Relaxed structures from a DFT study of interstitial N at the coincidence interface of RuAl(110) with Ta-terminated WC-type TaN(0001)

They can include metastable forms and reference structures, such as a clean host or a free molecule. Learned potentials proposed many of the starting structures, and made any amorphous part.

A slab (Al72N61Ru72Ta80), relaxed in r2SCAN with the first 64 atoms held:
285
Lattice="5.9655 8.4365 0 -11.931 8.4365 0 0 0 34.61" pbc="T T F"
N -7.121 5.087 13.635
N -4.138 9.305 13.635
N 0.288 2.91 13.717
N -2.124 4.574 13.695
N 0.577 5.854 13.723
N -4.454 6.329 13.667
N -9.497 6.762 13.686
N 3.271 7.128 13.717
N -1.829 7.568 13.686
N -6.803 8.029 13.68
N 0.858 8.792 13.695
N -9.223 9.69 13.701
N 3.56 10.072 13.723
N -1.472 10.547 13.667
N -6.514 10.981 13.686
N 1.154 11.786 13.686
N -3.82 12.247 13.68
N -8.938 12.615 13.714
N -6.24 13.908 13.701
N -5.955 16.833 13.714
Ta -5.48 4.962 15.148
Ta -7.744 6.663 15.117
Ta -5.074 7.925 15.134
Ta -2.498 9.18 15.148
Ta -4.761 10.881 15.117
Ta -2.091 12.143 15.134
Ta -0.699 1.495 15.214
Ta -3.192 3.158 15.166
Ta -0.463 4.375 15.161
Ta 2.284 5.713 15.214
Ta -2.798 6.119 15.161
Ta -0.21 7.376 15.166
Ta -10.173 8.265 15.16
Ta 2.52 8.593 15.161
Ta -7.499 9.578 15.185
Ta 0.185 10.337 15.161
Ta -9.926 11.238 15.174
Ta -7.19 12.484 15.16
Ta -4.517 13.796 15.185
Ta -6.944 15.456 15.174
Ru -2.602 7.623 17.318
Ru 0.381 11.841 17.318
Ru 0.407 3.446 17.375
Ru -8.766 7.546 17.354
Ru -5.931 7.513 17.41
Ru 3.39 7.664 17.375
Ru -2.948 11.731 17.41
Ru -5.783 11.764 17.354
Ru -8.652 11.877 17.371
Ru -5.669 16.095 17.371
Ru -2.416 3.528 17.461
Ru 0.566 7.746 17.461
Al -7.264 5.331 17.554
Al -4.137 5.532 17.618
Al -1.043 5.674 17.604
Al -4.282 9.549 17.554
Al -10.13 9.738 17.606
Al -1.155 9.75 17.618
Al 1.939 9.892 17.604
Al -7.148 13.956 17.606
Al -1.139 1.342 17.839
Al 1.844 5.56 17.839
Al -7.227 9.692 17.823
Al -4.244 13.91 17.823
Ta -0.691 1.522 6.522
Ta -3.074 3.207 6.514
Ta -0.391 4.473 6.52
Ta -5.459 4.899 6.502
Ta 2.292 5.741 6.522
Ta -2.775 6.161 6.507
Ta -7.848 6.593 6.503
Ta -0.091 7.425 6.514
Ta -5.162 7.855 6.5
Ta -10.237 8.278 6.515
Ta 2.591 8.691 6.52
Ta -2.476 9.117 6.502
Ta -7.552 9.546 6.509
Ta 0.208 10.379 6.507
Ta -4.865 10.811 6.502
Ta -9.939 11.228 6.52
Ta -2.179 12.074 6.5
Ta -7.254 12.497 6.515
Ta -4.569 13.764 6.509
Ta -6.956 15.446 6.52
N 0.303 2.928 7.991
N -2.081 4.613 7.983
N 0.602 5.879 7.989
N -4.464 6.308 7.97
N 3.286 7.146 7.991
N -1.781 7.569 7.975
N -6.851 8.002 7.971
N 0.902 8.832 7.983
N -4.166 9.265 7.968
N -9.24 9.685 7.984
N 3.585 10.097 7.989
N -1.481 10.526 7.97
N -6.555 10.953 7.977
N 1.202 11.788 7.976
N -3.868 12.22 7.971
N -8.943 12.634 7.989
N -1.183 13.483 7.968
N -6.258 13.903 7.984
N -3.572 15.171 7.977
N -5.961 16.852 7.989
Ta -0.691 1.524 9.401
Ta -3.075 3.209 9.39
Ta -0.392 4.474 9.396
Ta -5.456 4.905 9.374
Ta 2.292 5.742 9.4
Ta -2.774 6.166 9.381
Ta -7.841 6.6 9.374
Ta -0.092 7.428 9.39
Ta -5.157 7.863 9.372
Ta -10.232 8.282 9.391
Ta 2.591 8.692 9.397
Ta -2.473 9.124 9.374
Ta -7.545 9.551 9.384
Ta 0.209 10.384 9.381
Ta -4.859 10.818 9.374
Ta -9.936 11.23 9.397
Ta -2.174 12.081 9.372
Ta -7.249 12.5 9.391
Ta -4.562 13.769 9.384
Ta -6.953 15.448 9.397
N 0.299 2.922 10.847
N -2.086 4.61 10.834
N -7.143 5.055 10.811
N 0.6 5.873 10.844
N -4.462 6.313 10.817
N 3.282 7.14 10.847
N -1.784 7.57 10.825
N -6.844 8.014 10.819
N 0.896 8.828 10.835
N -4.16 9.273 10.811
N -9.232 9.688 10.838
N 3.583 10.091 10.844
N -1.479 10.532 10.817
N -6.551 10.957 10.827
N 1.199 11.788 10.825
N -3.861 12.232 10.819
N -8.943 12.635 10.845
N -6.249 13.906 10.838
N -3.568 15.175 10.827
N -5.96 16.853 10.845
Ta -7.831 6.614 12.25
Ta -4.848 10.832 12.25
Ta -0.7 1.511 12.303
Ta -3.09 3.194 12.278
Ta -0.406 4.463 12.286
Ta -5.453 4.913 12.256
Ta 2.282 5.729 12.303
Ta -2.781 6.158 12.267
Ta -0.107 7.413 12.278
Ta -5.145 7.876 12.25
Ta -10.227 8.287 12.277
Ta 2.577 8.681 12.286
Ta -2.47 9.131 12.256
Ta -7.533 9.563 12.28
Ta 0.201 10.377 12.267
Ta -9.938 11.224 12.286
Ta -2.163 12.094 12.25
Ta -7.244 12.505 12.277
Ta -4.55 13.781 12.28
Ta -6.955 15.442 12.286
Al -4.138 3.453 19.603
Ru -5.681 5.511 19.604
Ru -2.641 5.546 19.634
Al -4.176 7.598 19.596
Al -1.155 7.671 19.606
Ru -2.699 9.729 19.604
Ru 0.341 9.764 19.633
Al -1.193 11.816 19.593
Ru 0.364 1.302 19.732
Al -1.11 3.432 19.714
Al 1.82 3.444 19.683
Ru 3.345 5.519 19.731
Ru 0.32 5.557 19.704
Al -10.144 7.588 19.672
Al -7.216 7.603 19.697
Al 1.872 7.65 19.713
Al 4.8 7.662 19.681
Ru -8.699 9.732 19.717
Ru -5.663 9.69 19.666
Ru 3.302 9.776 19.701
Al -7.164 11.806 19.674
Al -4.234 11.82 19.697
Ru -5.717 13.949 19.717
Ru -2.679 13.908 19.663
Al -4.166 5.526 21.737
Ru -2.668 7.635 21.732
Al -1.181 9.743 21.737
Ru 0.315 11.853 21.728
Al -1.166 1.315 21.814
Ru -2.674 3.424 21.761
Ru 0.33 3.426 21.805
Al -7.143 5.511 21.771
Al -1.186 5.53 21.796
Al 1.823 5.533 21.822
Ru -8.651 7.617 21.79
Ru -5.655 7.62 21.756
Ru 0.311 7.64 21.765
Ru 3.309 7.642 21.803
Al -7.158 9.725 21.801
Al -4.16 9.729 21.773
Al 1.797 9.748 21.794
Ru -8.636 11.843 21.809
Ru -5.672 11.833 21.792
Ru -2.67 11.837 21.752
Al -4.169 13.942 21.793
Ru -5.653 16.062 21.798
Al -10.126 9.738 21.864
Al -7.153 13.955 21.864
Al -1.166 11.852 23.848
Ru 0.3 1.307 23.932
Al -4.178 3.414 23.855
Al -1.193 3.421 23.878
Al 1.806 3.412 23.934
Ru -5.649 5.527 23.878
Ru -2.688 5.525 23.883
Ru 0.308 5.525 23.905
Al -10.126 7.637 23.906
Al -7.142 7.633 23.877
Al -4.156 7.637 23.854
Al -1.187 7.629 23.86
Al 1.799 7.631 23.884
Al 4.788 7.626 23.91
Ru -5.65 9.739 23.895
Ru -2.658 9.742 23.877
Ru 0.302 9.74 23.885
Ru 3.289 9.746 23.902
Al -4.151 11.844 23.87
Al -7.145 11.852 23.929
Ru -5.639 13.956 23.924
Ru -2.665 13.954 23.892
Ru 3.289 5.505 23.961
Ru -8.628 9.758 23.953
Al -1.209 1.296 26.013
Ru -2.696 3.413 25.966
Ru 0.274 3.411 25.993
Al -7.136 5.53 25.987
Al -4.169 5.523 25.992
Al -1.199 5.522 25.983
Al 1.76 5.522 26.026
Ru -8.62 7.643 25.994
Ru -5.64 7.632 25.972
Ru -2.673 7.633 25.961
Ru 0.297 7.635 25.978
Ru 3.278 7.621 25.996
Al -10.153 9.74 26.035
Al -7.103 9.744 26.018
Al -4.144 9.744 25.976
Al -1.178 9.743 25.992
Al 1.793 9.736 25.994
Ru -5.616 11.854 25.989
Ru -2.648 11.855 25.96
Ru 0.31 11.851 25.968
Al -7.114 13.961 26.035
Al -4.134 13.97 26.005
Ru -5.652 16.07 26.011
Ru -8.635 11.851 26.104
Ru 0.222 1.241 28.114
Al -4.172 3.423 28.069
Al -1.253 3.395 28.071
Ru -5.666 5.524 28.084
Ru -2.669 5.524 28.085
Ru 3.266 5.455 28.091
Ru 0.222 5.557 28.102
Al -4.138 7.593 28.064
Al 1.786 7.606 28.068
Al 4.725 7.574 28.084
Al -10.064 7.693 28.084
Al -7.127 7.662 28.064
Al -1.207 7.672 28.067
Ru -5.563 9.709 28.095
Ru -2.678 9.743 28.082
Ru 0.32 9.742 28.087
Ru 3.261 9.731 28.105
Ru -8.604 9.81 28.088
Al -1.173 11.841 28.066
Al -4.088 11.873 28.066
Ru -5.56 14.024 28.112
Ru -2.635 13.972 28.098
Al 1.457 3.394 28.178
Al -6.796 11.873 28.177
N -8.635 11.85 28.356
